Relaxed structures: Re(0001) on VN(110) (rock salt structure)

The metal film is strained to fit the substrate, and the learned potential PET-MAD placed it. DFT then relaxed the substrate's upper half and the film's two nearest planes, with the rest of the film rigid.

The interface (42 N, 52 Re and 42 V atoms), relaxed in r2SCAN+rVV10:
136
Lattice="-5.788 4.0927 0 -8.682 -8.1855 0 0 0 27.1017" pbc="T T F"
N -13.018 -4.092 5.5
N -10.124 -4.092 5.5
N -7.23 -4.091 5.5
N -10.124 0.001 5.5
N -7.23 0.001 5.5
N -4.336 0.001 5.5
N -1.442 0.001 5.5
V -10.125 -6.138 5.753
V -7.231 -6.138 5.753
V -10.125 -2.046 5.753
V -7.231 -2.046 5.753
V -4.337 -2.046 5.753
V -7.231 2.047 5.753
V -4.337 2.047 5.753
V -14.462 -4.096 6.801
V -11.568 -4.096 6.801
V -8.674 -4.096 6.801
V -5.78 -4.096 6.801
V -8.674 -0.004 6.801
V -5.78 -0.004 6.801
V -2.886 -0.004 6.801
N -8.679 -6.143 6.971
N -11.573 -2.05 6.971
N -8.679 -2.05 6.971
N -5.785 -2.05 6.971
N -2.891 -2.05 6.971
N -5.785 2.043 6.971
N -2.891 2.043 6.971
V -10.129 -6.139 8.432
V -7.235 -6.139 8.432
N -13.023 -4.093 8.432
N -10.129 -4.093 8.432
N -7.235 -4.093 8.432
N -4.341 -4.093 8.432
V -10.129 -2.046 8.432
V -7.235 -2.046 8.432
V -4.341 -2.046 8.432
N -7.235 0 8.432
N -4.341 0 8.432
N -1.447 0 8.432
V -7.235 2.046 8.432
V -4.341 2.046 8.432
N -8.678 -6.081 9.81
V -11.572 -4.055 9.848
V -5.775 -3.925 9.822
N -11.578 -1.987 9.84
N -8.681 -1.921 9.829
V -5.799 -0.126 9.828
V -2.903 -0.141 9.802
V -8.703 0.185 9.807
N -2.894 2.012 9.846
V -8.675 -8.144 9.867
V -8.664 -3.921 9.894
N -5.773 -2.025 9.943
N -5.802 2.026 9.868
N -2.907 -2.031 9.968
V -10.011 -6.171 11.346
V -7.269 -6.233 11.279
N -12.975 -4.146 11.302
N -10.118 -4.126 11.298
N -7.263 -4.097 11.307
N -4.383 -4.022 11.332
V -10.136 -2.108 11.281
N -7.251 0.041 11.326
N -4.319 0 11.311
N -1.403 -0.019 11.292
V -7.373 -2.039 11.382
V -4.405 2.043 11.408
V -7.059 2.07 11.483
V -4.278 -1.975 11.697
V -14.394 -4.088 12.618
V -8.734 -0.102 12.604
V -5.78 -0.004 12.635
V -2.821 0.07 12.596
N -11.498 -6.177 12.721
N -8.633 -6.156 12.714
V -11.527 -4.204 12.698
V -8.716 -4.008 12.718
V -5.878 -4.02 12.66
N -11.596 -2.053 12.656
N -8.782 -2.027 12.769
N -5.92 -1.992 12.787
N -5.69 2.03 12.931
N -2.837 -2.042 12.996
Re -11.663 -1.959 14.639
Re -8.593 -6.286 14.738
Re -8.957 -1.706 14.818
Re -3.658 -1.018 14.799
Re -7.917 0.946 14.813
Re -2.622 1.648 14.814
Re -6.284 -1.388 14.88
Re -5.272 1.29 14.9
Re -12.843 -4.402 15.008
Re -10.115 -4.138 15.01
Re -7.387 -3.891 15.014
Re -4.719 -3.615 14.995
Re -1.025 -0.637 14.969
Re -7.323 -5.424 17.048
Re -3.515 -2.542 17.05
Re -10.442 -1.011 17.034
Re -7.769 -0.677 17.006
Re -5.106 -0.363 17.044
Re -2.458 -0.037 17.015
Re -8.474 -7.911 17.071
Re -9.994 -5.724 17.071
Re -11.565 -3.486 17.071
Re -8.869 -3.184 17.105
Re -6.194 -2.868 17.118
Re -6.646 1.833 17.07
Re -3.976 2.157 17.087
Re -8.579 -6.349 19.355
Re -12.809 -4.46 19.355
Re -10.137 -4.145 19.355
Re -7.466 -3.83 19.355
Re -4.795 -3.515 19.355
Re -11.696 -1.941 19.355
Re -9.024 -1.626 19.355
Re -6.353 -1.311 19.355
Re -3.681 -0.996 19.355
Re -1.01 -0.682 19.355
Re -7.911 0.892 19.355
Re -5.24 1.207 19.355
Re -2.568 1.522 19.355
Re -8.431 -7.923 21.581
Re -9.989 -5.719 21.581
Re -7.318 -5.404 21.581
Re -11.547 -3.515 21.581
Re -8.876 -3.2 21.581
Re -6.205 -2.885 21.581
Re -3.533 -2.571 21.581
Re -10.434 -0.997 21.581
Re -7.763 -0.682 21.581
Re -5.091 -0.367 21.581
Re -2.42 -0.052 21.581
Re -6.65 1.837 21.581
Re -3.978 2.152 21.581

The substrate's slab alone (42 N and 42 V atoms), relaxed in r2SCAN+rVV10:
84
Lattice="-5.788 4.0927 0 -8.682 -8.1855 0 0 0 27.1017" pbc="T T F"
N -13.018 -4.092 5.5
N -10.124 -4.092 5.5
N -7.23 -4.091 5.5
N -10.124 0.001 5.5
N -7.23 0.001 5.5
N -4.336 0.001 5.5
N -1.442 0.001 5.5
V -10.125 -6.138 5.753
V -7.231 -6.138 5.753
V -10.125 -2.046 5.753
V -7.231 -2.046 5.753
V -4.337 -2.046 5.753
V -7.231 2.047 5.753
V -4.337 2.047 5.753
V -14.462 -4.096 6.801
V -11.568 -4.096 6.801
V -8.674 -4.096 6.801
V -5.78 -4.096 6.801
V -8.674 -0.004 6.801
V -5.78 -0.004 6.801
V -2.886 -0.004 6.801
N -8.679 -6.143 6.971
N -11.573 -2.05 6.971
N -8.679 -2.05 6.971
N -5.785 -2.05 6.971
N -2.891 -2.05 6.971
N -5.785 2.043 6.971
N -2.891 2.043 6.971
V -10.129 -6.139 8.432
V -7.235 -6.139 8.432
N -13.023 -4.093 8.432
N -10.129 -4.093 8.432
N -7.235 -4.093 8.432
N -4.341 -4.093 8.432
V -10.129 -2.046 8.432
V -7.235 -2.046 8.432
V -4.341 -2.046 8.432
N -7.235 0 8.432
N -4.341 0 8.432
N -1.447 0 8.432
V -7.235 2.046 8.432
V -4.341 2.046 8.432
V -8.676 -8.059 9.793
V -8.667 -4.186 9.808
V -5.787 -4.064 9.797
V -11.587 -3.976 9.794
V -5.778 -0.137 9.799
V -2.897 -0.115 9.806
V -8.698 0.118 9.807
N -11.556 -6.135 9.872
N -8.677 -6.125 9.922
N -5.785 -2.087 9.92
N -11.58 -1.998 9.913
N -8.678 -2.043 9.855
N -2.903 -2.045 9.929
N -5.808 2.04 9.864
N -13.03 -4.056 11.308
N -10.136 -4.076 11.299
N -7.253 -4.133 11.331
N -4.323 -4.047 11.333
N -7.233 -0.015 11.299
N -4.342 -0.037 11.315
N -1.441 0.004 11.303
V -7.335 -2.079 11.447
V -10.033 -2.008 11.433
V -4.359 2.043 11.38
V -10.211 -6.121 11.504
V -7.139 2.036 11.478
V -7.258 -6.145 11.674
V -4.316 -2.037 11.698
V -11.572 -4.137 12.531
V -5.791 -4.107 12.529
V -5.8 0.072 12.54
V -2.885 0.207 12.537
V -5.796 3.871 12.54
V -8.717 -3.889 12.561
V -8.648 -0.178 12.563
N -8.726 -6.137 12.726
N -2.844 -2.04 12.739
N -11.536 -2.049 12.802
N -5.83 -2.046 12.79
N -11.614 -6.074 12.876
N -5.757 1.985 12.899
N -8.686 -2.035 12.965

The substrate's slab alone (42 N and 42 V atoms), relaxed in r2SCAN+rVV10:
84
Lattice="-5.788 4.0927 0 -8.682 -8.1855 0 0 0 27.1017" pbc="T T F"
N -13.018 -4.092 5.5
N -10.124 -4.092 5.5
N -7.23 -4.091 5.5
N -10.124 0.001 5.5
N -7.23 0.001 5.5
N -4.336 0.001 5.5
N -1.442 0.001 5.5
V -10.125 -6.138 5.753
V -7.231 -6.138 5.753
V -10.125 -2.046 5.753
V -7.231 -2.046 5.753
V -4.337 -2.046 5.753
V -7.231 2.047 5.753
V -4.337 2.047 5.753
V -14.462 -4.096 6.801
V -11.568 -4.096 6.801
V -8.674 -4.096 6.801
V -5.78 -4.096 6.801
V -8.674 -0.004 6.801
V -5.78 -0.004 6.801
V -2.886 -0.004 6.801
N -8.679 -6.143 6.971
N -11.573 -2.05 6.971
N -8.679 -2.05 6.971
N -5.785 -2.05 6.971
N -2.891 -2.05 6.971
N -5.785 2.043 6.971
N -2.891 2.043 6.971
V -10.129 -6.139 8.432
V -7.235 -6.139 8.432
N -13.023 -4.093 8.432
N -10.129 -4.093 8.432
N -7.235 -4.093 8.432
N -4.341 -4.093 8.432
V -10.129 -2.046 8.432
V -7.235 -2.046 8.432
V -4.341 -2.046 8.432
N -7.235 0 8.432
N -4.341 0 8.432
N -1.447 0 8.432
V -7.235 2.046 8.432
V -4.341 2.046 8.432
V -11.575 -4.099 9.808
V -8.68 -4.099 9.808
V -5.788 -4.099 9.808
V -8.679 -0.006 9.808
V -5.789 -0.007 9.808
V -2.891 -0.006 9.808
V -5.788 4.086 9.808
N -8.683 -6.144 9.898
N -11.577 -2.051 9.898
N -8.683 -2.051 9.898
N -5.789 -2.051 9.898
N -2.895 -2.051 9.898
N -5.789 2.042 9.898
N -2.895 2.042 9.898
N -13.025 -4.097 11.312
N -10.131 -4.097 11.313
N -7.237 -4.097 11.313
N -10.131 -0.004 11.312
N -7.237 -0.004 11.314
N -4.343 -0.004 11.311
N -1.449 -0.004 11.314
V -10.135 -6.143 11.513
V -7.24 -6.143 11.513
V -10.135 -2.05 11.513
V -7.241 -2.05 11.513
V -4.346 -2.05 11.513
V -7.241 2.043 11.513
V -4.346 2.043 11.513
V -11.58 -4.096 12.534
V -8.686 -4.096 12.534
V -5.791 -4.096 12.534
V -8.686 -0.003 12.534
V -5.791 -0.003 12.534
V -2.898 -0.003 12.534
V -0.003 -0.003 12.534
N -8.686 -6.142 12.807
N -11.58 -2.049 12.807
N -8.686 -2.049 12.807
N -5.792 -2.049 12.807
N -2.898 -2.049 12.807
N -5.792 2.044 12.807
N -2.898 2.044 12.807

The strained film alone (52 Re atoms), relaxed in r2SCAN+rVV10:
52
Lattice="-5.788 4.0927 0 -8.682 -8.1855 0 0 0 27.1017" pbc="T T F"
Re -10.792 -6.522 15.092
Re -8.12 -6.207 15.092
Re -12.35 -4.318 15.092
Re -9.679 -4.003 15.092
Re -7.007 -3.688 15.092
Re -4.336 -3.373 15.092
Re -11.237 -1.799 15.092
Re -8.566 -1.484 15.092
Re -5.894 -1.17 15.092
Re -3.223 -0.855 15.092
Re -7.453 1.034 15.092
Re -4.781 1.349 15.092
Re -6.34 3.553 15.092
Re -9.54 -5.575 17.206
Re -6.868 -5.26 17.206
Re -13.769 -3.686 17.206
Re -11.098 -3.371 17.206
Re -8.427 -3.056 17.206
Re -5.755 -2.741 17.206
Re -3.084 -2.426 17.206
Re -9.985 -0.852 17.206
Re -7.314 -0.537 17.206
Re -4.642 -0.223 17.206
Re -1.971 0.092 17.206
Re -6.201 1.981 17.206
Re -3.529 2.296 17.206
Re -10.778 -6.528 19.52
Re -8.107 -6.213 19.52
Re -12.336 -4.324 19.52
Re -9.665 -4.009 19.52
Re -6.994 -3.694 19.52
Re -4.322 -3.379 19.52
Re -11.223 -1.805 19.52
Re -8.552 -1.49 19.52
Re -5.881 -1.176 19.52
Re -3.209 -0.861 19.52
Re -7.439 1.028 19.52
Re -4.767 1.343 19.52
Re -6.326 3.547 19.52
Re -9.517 -5.583 21.745
Re -6.845 -5.268 21.745
Re -13.746 -3.694 21.745
Re -11.075 -3.379 21.745
Re -8.404 -3.065 21.745
Re -5.732 -2.75 21.745
Re -3.061 -2.435 21.745
Re -9.962 -0.861 21.745
Re -7.29 -0.546 21.745
Re -4.619 -0.231 21.745
Re -1.948 0.084 21.745
Re -6.178 1.973 21.745
Re -3.506 2.288 21.745
